Relaxed crystal structures

LiTi4VO8 (C2/m), relaxed in r2SCAN+U:
{"group": "C2/m", "cell": {"a": 10.454, "b": 6.079, "c": 10.019, "beta": 105.11}, "sites": [["Li", "4i", 0.2474, 0, -0.0045], ["V", "4h", 0, 0.2499, 0.5], ["Ti", "4i", 1.0026, 0, 0.2208], ["Ti", "4i", 0.5027, 0, 0.2219], ["Ti", "8j", 0.242, 0.2484, 0.7315], ["O", "4i", 0.1483, 0, 0.1471], ["O", "4i", 0.6513, 0, 0.1489], ["O", "8j", 0.3951, 0.2611, 0.6531], ["O", "4i", 0.3884, 0, 0.3662], ["O", "4i", 0.8875, 0, 0.3686], ["O", "8j", 0.6197, 0.2635, 0.861]]}
